Relaxed structures: P6222 NbSi2(10-10) on I-42d CuGaSe2(110)

4 cells of NbSi2(10-10) on 3 of CuGaSe2(110), with [0001] along [1-11]; the film is strained by +3.4% and +0.7% in the plane and −0.7% along its normal. The learned potential PET-MAD placed the film on the substrate, for up to three pairs of terminations. DFT then relaxed up to 6 Å on each side of the interface, with the rest of the substrate held and the rest of the film rigid, and the same atoms of each slab alone.

The interface (36 Cu, 36 Ga, 36 Nb, 72 Se and 72 Si atoms), relaxed in r2SCAN+rVV10:
252
Lattice="6.7912 0 0 0.2424 19.2926 0 0 0 50.4" pbc="T T F"
Se 3.39 2.473 7.621
Se 1.207 8.904 7.621
Se 5.816 15.335 7.621
Se 5.645 5.7 7.963
Se 3.462 12.131 7.963
Se 1.279 18.562 7.963
Ga 3.076 0.388 8.541
Ga 0.893 6.819 8.541
Ga 5.502 13.249 8.541
Cu 5.298 3.41 8.567
Cu 3.115 9.841 8.567
Cu 0.932 16.271 8.567
Cu 2.5 3.028 9.763
Cu 0.317 9.459 9.763
Cu 4.925 15.889 9.763
Ga 6.724 0.004 9.96
Se 0.097 2.422 9.976
Se 2.306 5.522 9.971
Ga 4.541 6.434 9.96
Se 4.706 8.853 9.976
Se 6.915 11.953 9.971
Ga 2.358 12.865 9.96
Se 2.523 15.284 9.976
Se 4.732 18.384 9.971
Se 3.437 2.401 11.907
Ga 5.724 3.226 11.931
Cu 1.205 6.423 11.916
Se 1.254 8.832 11.907
Ga 3.541 9.657 11.931
Cu 5.814 12.854 11.916
Se 5.863 15.263 11.907
Ga 1.358 16.087 11.931
Cu 3.631 19.285 11.916
Se 5.72 5.647 11.951
Se 3.537 12.078 11.951
Se 1.354 18.509 11.951
Cu 0 0 13.91
Se 6.813 2.399 13.925
Ga 2.304 3.215 13.91
Se 2.343 5.639 13.894
Cu 4.608 6.431 13.91
Se 4.63 8.83 13.925
Ga 0.121 9.646 13.91
Se 0.16 12.07 13.894
Cu 2.425 12.862 13.91
Se 2.447 15.261 13.925
Ga 4.729 16.077 13.91
Se 4.769 18.501 13.894
Ga 3.396 0 15.888
Se 3.435 2.424 15.903
Cu 5.7 3.215 15.888
Se 5.721 5.615 15.872
Ga 1.213 6.431 15.888
Se 1.252 8.855 15.903
Cu 3.517 9.646 15.888
Se 3.538 12.045 15.872
Ga 5.821 12.862 15.888
Se 5.86 15.286 15.903
Cu 1.334 16.077 15.888
Se 1.355 18.476 15.872
Ga 0 0 17.866
Se 0.039 2.424 17.85
Cu 2.304 3.215 17.866
Se 2.326 5.615 17.881
Ga 4.608 6.431 17.866
Se 4.647 8.855 17.85
Cu 0.121 9.646 17.866
Se 6.934 12.045 17.881
Ga 2.425 12.862 17.866
Se 2.465 15.286 17.85
Cu 4.729 16.077 17.866
Se 4.751 18.476 17.881
Cu 3.396 0 19.843
Se 3.417 2.399 19.828
Ga 5.7 3.215 19.843
Cu 1.213 6.431 19.843
Se 1.234 8.83 19.828
Ga 3.517 9.646 19.843
Cu 5.821 12.862 19.843
Se 5.842 15.261 19.828
Ga 1.334 16.077 19.843
Se 5.739 5.639 19.859
Se 3.556 12.07 19.859
Se 1.373 18.501 19.859
Cu 0 0 21.821
Se 6.813 2.399 21.837
Ga 2.304 3.215 21.821
Se 2.343 5.639 21.806
Cu 4.608 6.431 21.821
Se 4.63 8.83 21.837
Ga 0.121 9.646 21.821
Se 0.16 12.07 21.806
Cu 2.425 12.862 21.821
Se 2.447 15.261 21.837
Ga 4.729 16.077 21.821
Se 4.769 18.501 21.806
Ga 3.396 0 23.799
Se 3.435 2.424 23.814
Cu 5.7 3.215 23.799
Se 5.721 5.615 23.784
Ga 1.213 6.431 23.799
Se 1.252 8.855 23.814
Cu 3.517 9.646 23.799
Se 3.538 12.045 23.784
Ga 5.821 12.862 23.799
Se 5.86 15.286 23.814
Cu 1.334 16.077 23.799
Se 1.355 18.476 23.784
Se 0.084 2.424 25.705
Se 4.641 8.846 25.724
Se 2.473 15.269 25.699
Se 4.754 18.429 25.725
Ga 6.777 0.001 25.775
Cu 2.33 3.219 25.773
Se 2.373 5.602 25.772
Ga 4.66 6.424 25.836
Cu 0.13 9.621 25.837
Se 6.915 12.035 25.767
Ga 2.418 12.85 25.782
Cu 4.75 16.011 25.834
Cu 3.201 0.172 27.4
Ga 3.319 9.735 27.555
Cu 5.642 12.903 27.631
Ga 1.277 16.033 27.642
Se 3.495 2.509 27.735
Ga 5.782 3.193 27.709
Cu 1.317 6.331 27.771
Se 1.155 8.709 27.82
Se 3.425 12.106 27.816
Se 1.325 18.454 27.77
Se 5.821 5.614 27.886
Se 5.802 15.286 27.855
Se 0.22 11.909 29.291
Se 4.667 18.791 29.305
Se 0.414 2.143 29.402
Se 4.529 8.754 29.402
Se 2.623 15.282 29.492
Se 2.497 5.446 29.67
Ga 6.885 9.558 29.94
Ga 4.902 16.421 29.909
Cu 0.274 18.921 29.987
Ga 2.921 2.91 30.148
Cu 4.895 6.321 30.166
Cu 2.12 13.209 31.47
Si 6.808 17.058 31.5
Si 6.622 7.272 31.642
Si 6.733 12.134 31.565
Si 4.216 19.051 31.589
Si 6.634 2.476 31.658
Si 4.069 9.451 31.662
Si 4.021 4.749 31.849
Si 4.281 14.283 31.781
Si 2.063 15.678 31.942
Si 1.935 6.094 32.011
Si 1.925 1.03 32.206
Si 2.063 10.804 32.202
Nb 4.172 2.345 32.711
Nb 6.401 0.008 32.837
Nb 6.562 9.639 32.775
Nb 4.382 16.735 32.823
Nb 6.488 4.797 32.852
Nb 4.232 7.15 32.876
Nb 4.352 11.958 32.862
Nb 6.677 14.416 32.873
Si 1.933 3.581 33.53
Si 2.018 8.4 33.593
Si 2.143 18.003 33.566
Si 2.085 13.218 33.8
Si 6.551 7.248 34.224
Si 6.687 16.872 34.168
Si 6.468 2.441 34.267
Si 4.258 4.704 34.315
Si 4.331 9.506 34.281
Si 6.605 12.073 34.272
Si 4.353 14.34 34.267
Si 4.432 19.127 34.27
Nb 1.936 1.145 34.901
Nb 1.983 5.972 34.927
Nb 2.064 10.787 34.93
Nb 2.115 15.621 34.965
Si 4.2 2.389 35.525
Si 6.513 4.723 35.548
Si 4.344 12.035 35.537
Si 6.633 14.363 35.543
Si 4.403 16.855 35.54
Si 6.698 19.181 35.537
Si 4.273 7.213 35.554
Si 6.587 9.541 35.557
Si 1.968 3.551 36.201
Si 2.028 8.375 36.213
Si 2.145 18.037 36.205
Si 2.089 13.195 36.285
Nb 6.485 2.352 36.95
Nb 6.546 7.175 36.95
Nb 6.607 11.998 36.95
Nb 6.667 16.822 36.95
Nb 4.242 4.758 36.951
Nb 4.302 9.581 36.951
Nb 4.363 14.404 36.951
Nb 4.424 19.227 36.951
Si 1.939 1.147 37.706
Si 2 5.97 37.706
Si 2.06 10.794 37.706
Si 2.121 15.617 37.706
Si 6.451 0.008 38.353
Si 4.219 2.282 38.355
Si 6.512 4.831 38.353
Si 4.28 7.105 38.355
Si 6.572 9.654 38.353
Si 4.341 11.928 38.355
Si 6.633 14.477 38.353
Si 4.401 16.751 38.355
Nb 1.97 3.556 38.982
Nb 2.03 8.379 38.982
Nb 2.091 13.203 38.982
Nb 2.151 18.026 38.982
Si 6.474 2.311 39.666
Si 4.255 4.801 39.665
Si 6.535 7.134 39.666
Si 4.316 9.624 39.665
Si 6.595 11.957 39.666
Si 4.377 14.447 39.665
Si 6.656 16.78 39.666
Si 4.437 19.27 39.665
Si 1.938 1.144 40.245
Si 1.998 5.967 40.245
Si 2.059 10.79 40.245
Si 2.119 15.613 40.245
Nb 4.191 2.332 41.044
Nb 6.535 4.772 41.042
Nb 4.252 7.155 41.044
Nb 6.595 9.595 41.042
Nb 4.313 11.978 41.044
Nb 6.656 14.418 41.042
Nb 4.373 16.801 41.044
Nb 6.716 19.241 41.042
Si 1.967 3.554 41.824
Si 2.028 8.377 41.824
Si 2.088 13.2 41.824
Si 2.149 18.023 41.824
Si 6.53 2.284 42.352
Si 4.213 4.819 42.361
Si 6.591 7.107 42.352
Si 4.274 9.642 42.361
Si 6.652 11.93 42.352
Si 4.334 14.466 42.361
Si 6.712 16.753 42.352
Si 4.395 19.289 42.361
Nb 1.944 1.143 42.842
Nb 2.005 5.966 42.842
Nb 2.066 10.789 42.842
Nb 2.126 15.613 42.842

The strained slab of P6222 NbSi2(10-10) alone (36 Nb and 72 Si atoms), relaxed in r2SCAN+rVV10:
108
Lattice="6.7912 0 0 0.2424 19.2926 0 0 0 25.6" pbc="T T F"
Si 6.681 2.462 7.241
Si 3.967 4.662 7.241
Si 6.742 7.285 7.241
Si 4.028 9.485 7.241
Si 6.802 12.108 7.241
Si 4.089 14.308 7.241
Si 6.863 16.931 7.241
Si 4.149 19.131 7.241
Si 1.898 1.151 7.708
Si 1.959 5.974 7.708
Si 2.019 10.797 7.708
Si 2.08 15.62 7.708
Nb 4.193 2.327 8.298
Nb 6.455 4.797 8.298
Nb 4.254 7.15 8.298
Nb 6.516 9.62 8.298
Nb 4.314 11.973 8.298
Nb 6.576 14.443 8.298
Nb 4.375 16.797 8.298
Nb 6.637 19.266 8.298
Si 1.929 3.562 9.028
Si 1.989 8.385 9.028
Si 2.05 13.208 9.029
Si 2.111 18.032 9.028
Si 6.432 2.424 9.737
Si 4.216 4.7 9.738
Si 6.492 7.247 9.737
Si 4.277 9.523 9.738
Si 6.553 12.07 9.737
Si 4.338 14.346 9.738
Si 6.614 16.893 9.737
Si 4.398 19.169 9.738
Nb 1.898 1.151 10.401
Nb 1.959 5.974 10.401
Nb 2.019 10.797 10.401
Nb 2.08 15.62 10.401
Si 4.163 2.4 10.998
Si 6.485 4.724 10.998
Si 4.224 7.223 10.998
Si 6.545 9.547 10.998
Si 4.285 12.046 10.998
Si 6.606 14.371 10.998
Si 4.345 16.869 10.998
Si 6.667 19.194 10.998
Si 1.928 3.562 11.681
Si 1.989 8.386 11.681
Si 2.05 13.209 11.681
Si 2.11 18.032 11.681
Nb 6.446 2.359 12.412
Nb 4.202 4.764 12.414
Nb 6.506 7.182 12.412
Nb 4.263 9.588 12.414
Nb 6.567 12.005 12.412
Nb 4.323 14.411 12.414
Nb 6.627 16.828 12.412
Nb 4.384 19.234 12.414
Si 1.899 1.154 13.169
Si 1.96 5.977 13.169
Si 2.021 10.8 13.169
Si 2.081 15.624 13.169
Si 6.411 0.015 13.815
Si 4.18 2.288 13.817
Si 6.472 4.838 13.815
Si 4.24 7.112 13.817
Si 6.533 9.661 13.815
Si 4.301 11.935 13.817
Si 6.593 14.484 13.815
Si 4.362 16.758 13.817
Nb 1.93 3.563 14.445
Nb 1.991 8.386 14.445
Nb 2.051 13.209 14.445
Nb 2.112 18.032 14.445
Si 6.434 2.318 15.128
Si 4.216 4.808 15.128
Si 6.495 7.141 15.128
Si 4.276 9.631 15.128
Si 6.556 11.964 15.128
Si 4.337 14.454 15.128
Si 6.616 16.787 15.128
Si 4.398 19.277 15.128
Si 1.898 1.151 15.707
Si 1.959 5.974 15.707
Si 2.019 10.797 15.707
Si 2.08 15.62 15.707
Nb 4.152 2.339 16.506
Nb 6.495 4.779 16.505
Nb 4.212 7.162 16.506
Nb 6.556 9.602 16.505
Nb 4.273 11.985 16.506
Nb 6.616 14.425 16.505
Nb 4.333 16.808 16.506
Nb 6.677 19.248 16.505
Si 1.927 3.561 17.287
Si 1.988 8.384 17.287
Si 2.049 13.207 17.287
Si 2.109 18.03 17.287
Si 4.113 0.003 17.823
Si 6.491 2.291 17.815
Si 4.173 4.826 17.823
Si 6.551 7.114 17.815
Si 4.234 9.649 17.823
Si 6.612 11.937 17.815
Si 4.295 14.472 17.823
Si 6.673 16.76 17.815
Nb 1.905 1.15 18.305
Nb 1.965 5.973 18.305
Nb 2.026 10.796 18.305
Nb 2.087 15.619 18.305
